Relaxed structures from a DFT study of these cases:
- the reaction N-H* + Ru(C6H6)(chd) → N-Ru(chd)(C6H6·H)* (Ru(C6H6)(chd) = (benzene)(1,3-cyclohexadiene)ruthenium) on amorphous Si3N4 with 4.3 NH2 and 4.3 NH per nm²
- the reaction Ru(C6H6)(chd) → Ru(C6H6)* + chd (Ru(C6H6)(chd) = (benzene)(1,3-cyclohexadiene)ruthenium) on amorphous Si3N4 with 4.3 NH2 and 4.3 NH per nm²
- the reaction N-H* + Ru(C6H6)(chd) → N-Ru(C6H6)(chd·H)* (Ru(C6H6)(chd) = (benzene)(1,3-cyclohexadiene)ruthenium) on amorphous Si3N4 with 4.3 NH2 and 4.3 NH per nm²
- (benzene)(1,3-cyclohexadiene)ruthenium adsorbed on amorphous Si3N4 with 4.3 NH2 and 4.3 NH per nm²

They can include metastable forms and reference structures, such as a clean host or a free molecule. Learned potentials proposed many of the starting structures, and made any amorphous part.

A slab (C12H42N46RuSi31), relaxed in r2SCAN+rVV10 with the first 39 atoms held:
132
Lattice="10.7284 0 0 0.5929 10.8538 0 0 0 30" pbc="T T F"
H 2.188 4.547 6
H 5.754 2.33 6.18
H 10.494 4.26 6.169
H 3.997 7.335 6.398
H 6.981 8.052 6.418
H 3.483 2.948 6.589
H 6.258 10.457 6.727
H 5.228 4.858 6.786
Si 1.007 4.578 6.898
H 1.956 8.568 7.009
H 10.335 1.802 7.178
N 3.734 6.919 7.282
Si 5.192 1.868 7.478
N 3.711 2.662 7.536
N 8.811 6.255 7.483
H 2.967 10.382 7.474
N 5.474 0.144 7.553
H 8.732 0.884 7.606
H 11.187 8.916 7.608
N 0.959 6.191 7.706
Si 7.428 7.49 7.714
N 8.138 0.096 7.828
Si 4.791 5.75 7.882
Si 2.231 7.385 7.867
N 10.335 8.554 8.019
N 1.193 3.546 8.276
Si 10.277 6.88 8.401
N 3.258 10.443 8.433
Si 10.619 2.415 8.501
N 6.178 6.616 8.522
Si 6.696 0.455 8.708
N 6.376 2.136 8.84
Si 2.89 3.427 8.774
Si 9.291 9.658 8.783
Si 8.696 4.95 8.914
N 7.897 8.588 8.904
N 9.094 3.269 8.985
N 3.942 4.813 9.137
N 2.371 7.853 9.543
Si 2.261 0.794 9.616
N 0.539 1.138 9.561
Si 3.485 9.26 9.628
Si 7.496 3.029 9.838
N 9.802 5.962 9.788
N 7.274 4.741 9.891
N 3.079 2.259 9.995
N 4.98 8.626 9.996
Si 6.638 8.918 10.038
Si 6.424 6.2 10.217
N 7.099 10.531 10.345
N 9.639 10.524 10.314
Si 3.916 5.098 10.822
N 3.427 10.558 10.808
Si 10.52 0.268 10.893
Si 1.959 7.068 11.099
N 7.031 7.593 11.103
N 5.012 6.282 11.249
N 2.288 5.346 11.261
N 7.787 2.461 11.46
Si 10.036 5.744 11.451
Si 8.422 10.338 11.512
Si 3.652 2.446 11.62
N 4.627 3.793 11.598
Si 4.705 7.944 11.611
N 0.964 9.677 11.589
N 10.527 4.113 11.828
N 11.108 7.054 11.765
N 3.034 7.994 12.135
N 4.743 1.27 12.24
N 10.475 1.352 12.27
Si 9.434 2.774 12.276
Si 4.383 10.706 12.261
Si 1.466 4.258 12.387
Si 10.638 8.579 12.425
N 8.959 8.863 12.375
Si 6.451 1.777 12.542
H 5.08 4.024 12.476
N 8.718 6.021 12.508
Si 7.916 7.51 12.548
N 2.219 2.688 12.573
N 5.257 9.275 12.592
Si 2.143 9.376 12.816
N 7.383 0.39 12.901
Si 1.266 1.395 13.223
H 8.582 5.329 13.236
N 2.946 10.833 13.313
H 5.784 9.119 13.446
H 7.849 10.672 13.723
N 6.193 2.865 13.836
N 9.009 3.205 13.91
N 0.868 8.834 13.862
N 1.622 4.946 13.953
N 7.034 7.648 14.038
H 1.285 5.882 14.129
H 6.916 3.468 14.197
H 6.362 6.92 14.255
H 8.586 2.446 14.434
H 5.376 2.776 14.417
H 9.846 3.477 14.417
H 3.187 7.154 14.514
H 1.398 4.341 14.731
H 0.971 8.232 14.67
N 0.787 1.813 14.837
H 7.621 7.787 14.852
H 10.09 6.439 15.074
H 10.717 1.282 15.165
H 1.538 1.675 15.504
C 3.37 7.263 15.576
H 9.744 8.665 15.639
H 3.154 9.417 15.595
H 3.545 5.133 15.903
C 9.859 6.544 16.14
C 3.37 8.534 16.187
H 8.912 6.003 16.288
C 3.603 6.107 16.375
C 9.719 8.023 16.523
H 0.444 4.859 16.689
C 10.957 5.893 16.959
H 8.754 8.204 17.02
Ru 1.916 7.225 17.29
C 10.84 8.42 17.47
C 3.588 8.657 17.581
H 10.975 9.492 17.598
C 3.877 6.225 17.754
H 3.533 9.63 18.053
C 0.376 6.213 18.347
H 4.046 5.34 18.354
C 3.827 7.501 18.368
C 11.057 7.609 18.633
H 0.627 5.484 19.11
H 3.976 7.594 19.436
H 0.533 7.996 19.625

A slab (C12H42N46RuSi31), relaxed in r2SCAN+rVV10 with the first 39 atoms held:
132
Lattice="10.7284 0 0 0.5929 10.8538 0 0 0 30" pbc="T T F"
H 2.188 4.547 6
H 5.754 2.33 6.18
H 10.494 4.26 6.169
H 3.997 7.335 6.398
H 6.981 8.052 6.418
H 3.483 2.948 6.589
H 6.258 10.457 6.727
H 5.228 4.858 6.786
Si 1.007 4.578 6.898
H 1.956 8.568 7.009
H 10.335 1.802 7.178
N 3.734 6.919 7.282
Si 5.192 1.868 7.478
N 3.711 2.662 7.536
N 8.811 6.255 7.483
H 2.967 10.382 7.474
N 5.474 0.144 7.553
H 8.732 0.884 7.606
H 11.187 8.916 7.608
N 0.959 6.191 7.706
Si 7.428 7.49 7.714
N 8.138 0.096 7.828
Si 4.791 5.75 7.882
Si 2.231 7.385 7.867
N 10.335 8.554 8.019
N 1.193 3.546 8.276
Si 10.277 6.88 8.401
N 3.258 10.443 8.433
Si 10.619 2.415 8.501
N 6.178 6.616 8.522
Si 6.696 0.455 8.708
N 6.376 2.136 8.84
Si 2.89 3.427 8.774
Si 9.291 9.658 8.783
Si 8.696 4.95 8.914
N 7.897 8.588 8.904
N 9.094 3.269 8.985
N 3.942 4.813 9.137
N 2.371 7.853 9.543
Si 2.265 0.796 9.617
N 0.543 1.139 9.56
Si 3.486 9.261 9.63
Si 7.498 3.027 9.839
N 9.791 5.974 9.782
N 7.277 4.741 9.898
N 3.081 2.263 10
N 4.982 8.626 9.991
Si 6.639 8.921 10.038
Si 6.424 6.199 10.217
N 7.106 10.532 10.345
N 9.651 10.528 10.312
Si 3.924 5.086 10.827
N 3.431 10.56 10.81
Si 10.533 0.272 10.902
Si 1.968 7.06 11.099
N 7.021 7.596 11.111
N 5.011 6.279 11.246
N 2.304 5.336 11.299
Si 10.029 5.744 11.435
N 7.793 2.45 11.457
Si 8.434 10.335 11.506
Si 3.657 2.447 11.628
N 4.647 3.785 11.601
Si 4.716 7.943 11.606
N 0.963 9.676 11.602
N 10.505 4.104 11.755
N 0.385 7.041 11.756
N 3.041 7.994 12.124
N 4.743 1.266 12.25
N 10.505 1.356 12.277
Si 9.448 2.758 12.265
Si 4.38 10.703 12.269
Si 1.415 4.23 12.366
Si 10.647 8.566 12.421
N 8.972 8.857 12.36
Si 6.461 1.765 12.543
H 5.112 4.005 12.478
N 8.739 6.033 12.522
Si 7.923 7.516 12.549
N 2.224 2.706 12.583
N 5.256 9.272 12.594
Si 2.146 9.362 12.819
N 7.391 0.377 12.898
H 8.513 5.303 13.187
Si 1.303 1.395 13.278
N 2.945 10.812 13.32
H 5.824 9.129 13.424
H 7.884 10.666 13.729
N 6.221 2.876 13.828
N 9.075 3.228 13.901
N 0.881 8.788 13.869
N 1.206 4.802 13.986
N 7.062 7.675 14.046
H 0.842 5.74 14.095
H 3.32 6.577 14.06
H 7.026 3.36 14.205
H 9.855 3.763 14.278
H 6.364 6.979 14.285
H 8.877 2.456 14.527
H 5.518 2.65 14.514
H 1.021 8.101 14.598
H 1.947 4.667 14.661
N 1.019 1.697 14.938
H 7.662 7.809 14.85
C 3.825 6.598 15.016
H 0.532 2.526 15.237
H 4.066 4.454 15.156
H 3.689 8.763 15.226
H 0.781 0.898 15.507
C 4.26 5.407 15.634
H 10.433 6.764 15.722
C 4.047 7.843 15.675
H 10.827 4.568 16.252
C 10.605 6.653 16.799
C 4.899 5.442 16.899
C 4.731 7.893 16.908
H 0.987 8.56 16.894
C 10.881 5.187 17.15
Ru 2.962 6.52 17.078
C 1.039 7.526 17.231
H 9.68 7.004 17.281
H 5.181 4.52 17.391
H 4.888 8.845 17.4
C 5.118 6.688 17.544
H 10.121 4.801 17.843
C 1.527 5.046 17.777
H 1.882 4.022 17.874
H 5.589 6.715 18.519
C 1.629 7.317 18.521
C 1.903 5.951 18.822
H 1.95 8.12 19.176
H 2.442 5.661 19.717

A slab (C12H42N46RuSi31), relaxed in r2SCAN+rVV10 with the first 39 atoms held:
132
Lattice="10.7284 0 0 0.5929 10.8538 0 0 0 30" pbc="T T F"
H 2.188 4.547 6
H 5.754 2.33 6.18
H 10.494 4.26 6.169
H 3.997 7.335 6.398
H 6.981 8.052 6.418
H 3.483 2.948 6.589
H 6.258 10.457 6.727
H 5.228 4.858 6.786
Si 1.007 4.578 6.898
H 1.956 8.568 7.009
H 10.335 1.802 7.178
N 3.734 6.919 7.282
Si 5.192 1.868 7.478
N 3.711 2.662 7.536
N 8.811 6.255 7.483
H 2.967 10.382 7.474
N 5.474 0.144 7.553
H 8.732 0.884 7.606
H 11.187 8.916 7.608
N 0.959 6.191 7.706
Si 7.428 7.49 7.714
N 8.138 0.096 7.828
Si 4.791 5.75 7.882
Si 2.231 7.385 7.867
N 10.335 8.554 8.019
N 1.193 3.546 8.276
Si 10.277 6.88 8.401
N 3.258 10.443 8.433
Si 10.619 2.415 8.501
N 6.178 6.616 8.522
Si 6.696 0.455 8.708
N 6.376 2.136 8.84
Si 2.89 3.427 8.774
Si 9.291 9.658 8.783
Si 8.696 4.95 8.914
N 7.897 8.588 8.904
N 9.094 3.269 8.985
N 3.942 4.813 9.137
N 2.371 7.853 9.543
Si 2.254 0.797 9.613
N 0.533 1.14 9.566
Si 3.473 9.262 9.639
Si 7.493 3.032 9.843
N 9.794 5.973 9.787
N 7.276 4.749 9.9
N 3.067 2.266 10.003
N 4.973 8.639 9.99
Si 6.622 8.93 10.007
Si 6.406 6.203 10.217
N 7.102 10.532 10.341
N 9.65 10.513 10.305
Si 3.916 5.082 10.822
N 3.397 10.564 10.81
Si 10.524 0.26 10.901
Si 2 7.073 11.112
N 6.94 7.641 11.142
N 4.997 6.273 11.228
N 2.3 5.34 11.276
Si 10.052 5.749 11.445
N 7.776 2.458 11.463
Si 8.433 10.289 11.488
Si 3.636 2.439 11.631
N 4.629 3.779 11.614
Si 4.783 7.946 11.632
N 0.96 9.673 11.619
N 10.529 4.108 11.789
N 0.413 7.039 11.765
N 3.078 8.016 12.144
N 4.719 1.248 12.231
N 10.453 1.351 12.275
Si 9.429 2.786 12.264
N 8.966 8.814 12.319
Si 4.328 10.701 12.277
Si 1.447 4.257 12.392
Si 10.641 8.552 12.417
Si 6.43 1.738 12.525
H 5.053 4.043 12.495
N 8.749 6.034 12.515
N 2.207 2.69 12.601
Si 7.89 7.485 12.563
N 5.224 9.287 12.69
H 6.187 9.575 12.835
N 7.268 0.276 12.856
Si 2.136 9.354 12.855
H 8.479 5.253 13.108
Si 1.239 1.391 13.245
N 2.913 10.831 13.327
H 8.171 10.849 13.773
N 6.244 2.749 13.886
N 9.021 3.289 13.873
N 0.847 8.796 13.879
N 1.417 4.954 13.97
H 1.524 5.956 14.041
N 6.967 7.418 13.991
H 6.85 3.528 14.089
H 6.215 8.05 14.211
H 5.378 2.76 14.398
H 9.857 3.61 14.356
H 8.543 2.625 14.469
H 1.946 4.484 14.689
H 0.921 8.15 14.652
H 7.338 6.966 14.819
N 0.739 1.772 14.853
H 9.7 6.211 14.866
H 10.621 1.294 15.136
H 5.734 5.351 15.148
H 1.453 1.567 15.541
H 8.985 8.46 15.691
C 9.772 6.458 15.919
H 5.219 7.352 16.147
C 5.596 5.211 16.224
H 7.288 3.79 16.32
H 4.775 4.488 16.34
C 9.368 7.724 16.386
H 10.506 4.492 16.467
C 6.86 4.643 16.843
C 10.236 5.475 16.833
C 5.237 6.547 16.887
H 4.224 6.511 17.315
Ru 8.245 6.169 17.54
C 9.434 8.01 17.779
C 6.238 6.88 17.975
H 9.077 8.963 18.148
C 10.333 5.777 18.213
C 6.989 4.626 18.27
H 6.15 7.885 18.384
C 9.951 7.055 18.685
H 7.411 3.8 18.833
H 10.683 5.023 18.907
C 6.643 5.86 18.895
H 9.997 7.282 19.742
H 6.791 6.022 19.957

A slab (C12H42N46RuSi31), relaxed in r2SCAN+rVV10 with the first 39 atoms held:
132
Lattice="10.7284 0 0 0.5929 10.8538 0 0 0 30" pbc="T T F"
H 2.188 4.547 6
H 5.754 2.33 6.18
H 10.494 4.26 6.169
H 3.997 7.335 6.398
H 6.981 8.052 6.418
H 3.483 2.948 6.589
H 6.258 10.457 6.727
H 5.228 4.858 6.786
Si 1.007 4.578 6.898
H 1.956 8.568 7.009
H 10.335 1.802 7.178
N 3.734 6.919 7.282
Si 5.192 1.868 7.478
N 3.711 2.662 7.536
N 8.811 6.255 7.483
H 2.967 10.382 7.474
N 5.474 0.144 7.553
H 8.732 0.884 7.606
H 11.187 8.916 7.608
N 0.959 6.191 7.706
Si 7.428 7.49 7.714
N 8.138 0.096 7.828
Si 4.791 5.75 7.882
Si 2.231 7.385 7.867
N 10.335 8.554 8.019
N 1.193 3.546 8.276
Si 10.277 6.88 8.401
N 3.258 10.443 8.433
Si 10.619 2.415 8.501
N 6.178 6.616 8.522
Si 6.696 0.455 8.708
N 6.376 2.136 8.84
Si 2.89 3.427 8.774
Si 9.291 9.658 8.783
Si 8.696 4.95 8.914
N 7.897 8.588 8.904
N 9.094 3.269 8.985
N 3.942 4.813 9.137
N 2.371 7.853 9.543
Si 2.262 0.795 9.616
N 0.54 1.138 9.561
Si 3.485 9.26 9.628
Si 7.496 3.029 9.838
N 9.798 5.966 9.788
N 7.275 4.741 9.893
N 3.078 2.26 9.997
N 4.981 8.626 9.993
Si 6.639 8.919 10.039
Si 6.424 6.2 10.218
N 7.101 10.531 10.346
N 9.642 10.524 10.313
Si 3.915 5.096 10.823
N 3.428 10.558 10.808
Si 10.522 0.269 10.894
Si 1.962 7.066 11.097
N 7.027 7.594 11.109
N 5.01 6.281 11.247
N 2.288 5.343 11.264
Si 10.035 5.745 11.449
N 7.786 2.459 11.459
Si 8.426 10.337 11.511
Si 3.652 2.446 11.623
N 4.628 3.793 11.601
Si 4.71 7.945 11.608
N 0.962 9.681 11.6
N 10.521 4.109 11.81
N 11.111 7.051 11.764
N 3.037 7.998 12.125
N 4.744 1.269 12.242
N 10.477 1.354 12.269
Si 9.433 2.774 12.272
Si 4.383 10.705 12.261
Si 1.455 4.254 12.384
Si 10.643 8.574 12.428
N 8.965 8.861 12.371
Si 6.452 1.774 12.543
H 5.084 4.022 12.478
N 8.728 6.027 12.517
N 2.219 2.69 12.579
Si 7.919 7.512 12.552
N 5.256 9.274 12.593
Si 2.147 9.374 12.819
N 7.384 0.387 12.9
Si 1.266 1.393 13.226
H 8.575 5.323 13.232
N 2.949 10.832 13.314
H 5.806 9.127 13.434
H 7.854 10.668 13.723
N 6.195 2.864 13.837
N 9.015 3.211 13.905
N 0.879 8.817 13.869
N 1.568 4.933 13.953
N 7.047 7.663 14.046
H 6.921 3.464 14.199
H 1.188 5.845 14.157
H 3.281 6.897 14.263
H 6.335 6.975 14.266
H 8.598 2.455 14.437
H 5.393 2.754 14.435
H 9.855 3.489 14.404
H 1.009 8.172 14.638
H 1.46 4.309 14.74
N 0.782 1.798 14.84
H 7.64 7.775 14.859
H 10.697 1.283 15.154
C 3.706 6.965 15.255
H 3.519 9.13 15.404
H 1.522 1.638 15.514
H 3.921 4.836 15.456
H 10.243 6.99 15.589
C 4.096 5.793 15.933
C 3.855 8.227 15.901
H 10.703 4.816 16.192
C 10.335 6.903 16.678
H 0.628 8.857 16.811
C 10.649 5.456 17.076
H 9.361 7.216 17.086
C 4.625 5.865 17.246
Ru 2.665 6.908 17.234
C 0.692 7.836 17.184
C 4.425 8.312 17.189
H 9.844 5.041 17.699
H 4.524 9.275 17.675
H 4.874 4.958 17.782
C 1.233 5.396 17.835
C 4.772 7.126 17.881
H 1.621 4.391 17.996
C 1.171 7.685 18.527
C 1.47 6.34 18.888
H 5.16 7.18 18.891
H 1.395 8.517 19.186
H 1.933 6.093 19.838

A slab (C12H42N46RuSi31), relaxed in r2SCAN+rVV10 with the first 39 atoms held:
132
Lattice="10.7284 0 0 0.5929 10.8538 0 0 0 30" pbc="T T F"
H 2.188 4.547 6
H 5.754 2.33 6.18
H 10.494 4.26 6.169
H 3.997 7.335 6.398
H 6.981 8.052 6.418
H 3.483 2.948 6.589
H 6.258 10.457 6.727
H 5.228 4.858 6.786
Si 1.007 4.578 6.898
H 1.956 8.568 7.009
H 10.335 1.802 7.178
N 3.734 6.919 7.282
Si 5.192 1.868 7.478
N 3.711 2.662 7.536
N 8.811 6.255 7.483
H 2.967 10.382 7.474
N 5.474 0.144 7.553
H 8.732 0.884 7.606
H 11.187 8.916 7.608
N 0.959 6.191 7.706
Si 7.428 7.49 7.714
N 8.138 0.096 7.828
Si 4.791 5.75 7.882
Si 2.231 7.385 7.867
N 10.335 8.554 8.019
N 1.193 3.546 8.276
Si 10.277 6.88 8.401
N 3.258 10.443 8.433
Si 10.619 2.415 8.501
N 6.178 6.616 8.522
Si 6.696 0.455 8.708
N 6.376 2.136 8.84
Si 2.89 3.427 8.774
Si 9.291 9.658 8.783
Si 8.696 4.95 8.914
N 7.897 8.588 8.904
N 9.094 3.269 8.985
N 3.942 4.813 9.137
N 2.371 7.853 9.543
Si 2.262 0.795 9.616
N 0.54 1.139 9.564
Si 3.485 9.26 9.629
Si 7.496 3.029 9.839
N 9.798 5.965 9.787
N 7.275 4.741 9.894
N 3.08 2.261 9.996
N 4.981 8.626 9.995
Si 6.639 8.918 10.04
Si 6.423 6.2 10.217
N 7.102 10.531 10.345
N 9.644 10.521 10.314
Si 3.916 5.096 10.822
N 3.426 10.559 10.809
Si 10.522 0.269 10.899
Si 1.963 7.065 11.096
N 7.029 7.592 11.106
N 5.01 6.282 11.247
N 2.288 5.342 11.26
Si 10.036 5.743 11.448
N 7.785 2.459 11.46
Si 8.426 10.336 11.511
Si 3.652 2.445 11.623
N 4.628 3.793 11.603
Si 4.707 7.944 11.611
N 0.962 9.685 11.615
N 10.522 4.106 11.802
N 0.384 7.05 11.759
N 3.035 7.995 12.128
N 4.741 1.268 12.243
N 10.474 1.355 12.274
Si 9.431 2.775 12.27
Si 4.379 10.705 12.264
Si 1.454 4.249 12.375
Si 10.643 8.57 12.427
N 8.966 8.86 12.371
Si 6.449 1.773 12.547
H 5.071 4.034 12.482
N 8.735 6.03 12.522
Si 7.919 7.511 12.55
N 2.216 2.685 12.575
N 5.257 9.275 12.591
Si 2.148 9.367 12.831
N 7.384 0.386 12.899
Si 1.264 1.391 13.228
H 8.568 5.315 13.222
N 2.946 10.829 13.319
H 5.793 9.129 13.44
H 7.853 10.669 13.723
N 6.202 2.841 13.858
N 9.013 3.227 13.899
N 1.563 4.936 13.937
N 0.877 8.794 13.878
N 7.042 7.663 14.037
H 1.278 5.884 14.119
H 6.885 3.51 14.174
H 6.295 7.01 14.246
H 3.413 6.769 14.274
H 8.56 2.497 14.436
H 5.345 2.826 14.385
H 9.855 3.493 14.402
H 1.04 8.101 14.597
H 1.466 4.338 14.742
N 0.787 1.796 14.849
H 7.621 7.76 14.861
H 10.68 1.306 15.145
C 3.904 6.822 15.238
H 1.516 1.583 15.52
H 3.838 9.01 15.469
H 3.888 4.72 15.61
H 10.676 6.489 15.869
C 4.137 8.061 15.904
C 4.239 5.668 16.014
H 6.375 5.361 16.097
C 5.546 5.609 16.779
C 0.538 6.611 16.771
H 11.136 8.778 16.787
H 0.963 4.496 16.962
Ru 2.775 6.895 17.056
H 6.762 7.385 17.162
C 4.671 7.912 17.225
C 0.786 7.901 17.298
C 1.099 5.478 17.4
H 5.502 4.791 17.503
C 5.807 6.945 17.489
H 4.688 8.811 17.839
C 1.55 8.04 18.482
C 1.838 5.61 18.611
H 5.904 6.793 18.567
H 1.773 9.028 18.865
H 2.262 4.735 19.085
C 2.054 6.89 19.153
H 2.655 7.007 20.045

A slab (C12H42N46RuSi31), relaxed in r2SCAN+rVV10 with the first 39 atoms held:
132
Lattice="10.7284 0 0 0.5929 10.8538 0 0 0 30" pbc="T T F"
H 2.188 4.547 6
H 5.754 2.33 6.18
H 10.494 4.26 6.169
H 3.997 7.335 6.398
H 6.981 8.052 6.418
H 3.483 2.948 6.589
H 6.258 10.457 6.727
H 5.228 4.858 6.786
Si 1.007 4.578 6.898
H 1.956 8.568 7.009
H 10.335 1.802 7.178
N 3.734 6.919 7.282
Si 5.192 1.868 7.478
N 3.711 2.662 7.536
N 8.811 6.255 7.483
H 2.967 10.382 7.474
N 5.474 0.144 7.553
H 8.732 0.884 7.606
H 11.187 8.916 7.608
N 0.959 6.191 7.706
Si 7.428 7.49 7.714
N 8.138 0.096 7.828
Si 4.791 5.75 7.882
Si 2.231 7.385 7.867
N 10.335 8.554 8.019
N 1.193 3.546 8.276
Si 10.277 6.88 8.401
N 3.258 10.443 8.433
Si 10.619 2.415 8.501
N 6.178 6.616 8.522
Si 6.696 0.455 8.708
N 6.376 2.136 8.84
Si 2.89 3.427 8.774
Si 9.291 9.658 8.783
Si 8.696 4.95 8.914
N 7.897 8.588 8.904
N 9.094 3.269 8.985
N 3.942 4.813 9.137
N 2.371 7.853 9.543
Si 2.261 0.794 9.616
N 0.539 1.139 9.561
Si 3.485 9.26 9.628
Si 7.496 3.029 9.838
N 9.802 5.962 9.788
N 7.274 4.741 9.891
N 3.079 2.259 9.995
N 4.98 8.626 9.996
Si 6.638 8.918 10.038
Si 6.424 6.2 10.217
N 7.098 10.531 10.345
N 9.639 10.525 10.314
Si 3.916 5.098 10.822
N 3.427 10.558 10.808
Si 10.521 0.268 10.893
Si 1.959 7.069 11.099
N 7.03 7.593 11.103
N 5.011 6.282 11.249
N 2.289 5.347 11.262
N 7.787 2.461 11.46
Si 10.036 5.744 11.451
Si 8.422 10.339 11.512
Si 3.652 2.447 11.62
N 4.627 3.794 11.598
Si 4.705 7.945 11.611
N 0.964 9.677 11.587
N 10.526 4.113 11.828
N 11.108 7.054 11.764
N 3.034 7.994 12.134
N 4.743 1.27 12.241
N 10.476 1.352 12.27
Si 9.434 2.774 12.276
Si 4.383 10.706 12.261
Si 1.465 4.259 12.388
Si 10.638 8.58 12.424
N 8.959 8.864 12.374
Si 6.45 1.777 12.543
H 5.081 4.024 12.476
N 8.719 6.022 12.509
Si 7.916 7.51 12.548
N 2.219 2.689 12.573
N 5.256 9.275 12.592
Si 2.143 9.377 12.815
N 7.383 0.39 12.901
Si 1.266 1.396 13.223
H 8.581 5.329 13.236
N 2.946 10.834 13.313
H 5.785 9.119 13.445
H 7.848 10.67 13.722
N 6.193 2.866 13.837
N 9.008 3.204 13.91
N 0.868 8.836 13.861
N 1.619 4.949 13.954
N 7.033 7.648 14.038
H 1.283 5.887 14.124
H 6.917 3.469 14.196
H 6.358 6.922 14.252
H 8.586 2.445 14.433
H 5.376 2.781 14.417
H 9.845 3.476 14.417
H 3.184 7.154 14.51
H 1.386 4.347 14.732
H 0.97 8.236 14.671
N 0.787 1.815 14.837
H 7.619 7.785 14.852
H 10.094 6.402 15.085
H 10.72 1.28 15.167
H 1.539 1.682 15.503
C 3.368 7.265 15.571
H 9.725 8.637 15.6
H 3.165 9.421 15.584
H 3.527 5.137 15.905
C 9.858 6.528 16.147
C 3.377 8.538 16.178
H 8.912 5.988 16.303
C 3.593 6.111 16.373
C 9.71 8.015 16.498
H 0.446 4.862 16.742
C 10.956 5.901 16.985
H 8.747 8.201 16.996
Ru 1.913 7.243 17.283
C 10.833 8.441 17.43
H 10.965 9.516 17.529
C 3.597 8.665 17.571
C 3.866 6.232 17.752
H 3.549 9.64 18.039
H 4.026 5.347 18.355
C 0.372 6.258 18.365
C 3.823 7.509 18.362
C 11.052 7.66 18.613
H 0.621 5.549 19.147
H 3.971 7.606 19.431
H 0.526 8.074 19.595

A slab (C6H34N46RuSi31), relaxed in r2SCAN+rVV10 with the first 39 atoms held:
118
Lattice="10.7284 0 0 0.5929 10.8538 0 0 0 30" pbc="T T F"
H 2.188 4.547 6
H 5.754 2.33 6.18
H 10.494 4.261 6.169
H 3.997 7.335 6.398
H 6.981 8.052 6.417
H 3.483 2.948 6.589
H 6.258 10.457 6.727
H 5.228 4.859 6.786
Si 1.007 4.577 6.898
H 1.956 8.568 7.009
H 10.335 1.802 7.178
N 3.734 6.919 7.282
Si 5.192 1.868 7.478
N 3.711 2.662 7.536
N 8.811 6.255 7.483
H 2.967 10.382 7.474
N 5.474 0.144 7.553
H 8.732 0.884 7.606
H 11.187 8.916 7.608
N 0.959 6.191 7.706
Si 7.428 7.49 7.714
N 8.138 0.096 7.828
Si 4.791 5.75 7.882
Si 2.231 7.385 7.867
N 10.335 8.554 8.019
N 1.193 3.546 8.275
Si 10.277 6.88 8.401
N 3.258 10.443 8.433
Si 10.619 2.415 8.501
N 6.178 6.616 8.522
Si 6.697 0.455 8.707
N 6.376 2.136 8.839
Si 2.889 3.427 8.774
Si 9.291 9.658 8.783
Si 8.696 4.95 8.914
N 7.897 8.588 8.904
N 9.094 3.269 8.985
N 3.942 4.813 9.137
N 2.371 7.853 9.543
Si 2.255 0.796 9.612
N 0.537 1.142 9.564
Si 3.47 9.261 9.639
Si 7.493 3.031 9.848
N 9.79 5.977 9.786
N 7.279 4.75 9.904
N 3.077 2.26 9.992
N 4.973 8.644 9.987
Si 6.623 8.932 10.007
Si 6.406 6.203 10.218
N 7.106 10.532 10.338
N 9.654 10.522 10.304
Si 3.919 5.081 10.823
N 3.386 10.561 10.818
Si 10.531 0.265 10.903
Si 1.999 7.071 11.113
N 6.934 7.642 11.148
N 4.995 6.275 11.224
N 2.304 5.34 11.288
Si 10.039 5.763 11.444
N 7.779 2.462 11.472
Si 8.436 10.299 11.485
Si 3.655 2.443 11.614
N 4.646 3.782 11.603
Si 4.785 7.946 11.626
N 0.964 9.673 11.612
N 10.505 4.122 11.794
N 0.409 7.044 11.757
N 3.081 8.008 12.141
N 4.739 1.246 12.192
N 10.476 1.361 12.275
Si 9.43 2.779 12.271
N 8.965 8.821 12.309
Si 4.354 10.706 12.261
Si 1.425 4.253 12.369
Si 10.639 8.557 12.413
Si 6.436 1.743 12.539
H 5.071 4.023 12.492
N 8.754 6.053 12.536
N 2.212 2.718 12.557
Si 7.889 7.501 12.568
N 5.226 9.286 12.683
Si 2.137 9.337 12.847
H 6.188 9.566 12.849
N 7.281 0.281 12.86
H 8.448 5.266 13.098
Si 1.285 1.428 13.238
N 2.923 10.834 13.312
H 8.179 10.839 13.774
N 6.186 2.743 13.889
N 9.03 3.264 13.89
N 0.844 8.804 13.867
N 1.315 4.826 14.01
N 6.972 7.429 14.007
H 0.928 5.757 14.114
H 6.819 3.453 14.216
H 6.236 8.074 14.248
H 9.819 3.709 14.349
H 5.344 2.613 14.436
H 8.61 2.585 14.511
H 2.189 4.786 14.522
H 0.927 8.22 14.684
H 7.42 7.054 14.829
N 0.874 1.663 14.919
H 10.713 1.29 15.235
H 0.953 2.63 15.216
H 6.076 10.521 15.23
Ru 2.629 0.454 15.414
H 4.492 8.64 15.569
C 5.237 10.653 15.907
C 4.331 9.564 16.117
H 5.187 1.833 16.505
C 4.453 1.037 16.57
C 3.257 9.65 17.036
H 2.637 8.793 17.27
C 3.279 1.182 17.352
C 2.391 0.078 17.562
H 3.048 2.137 17.81
H 1.507 0.235 18.171
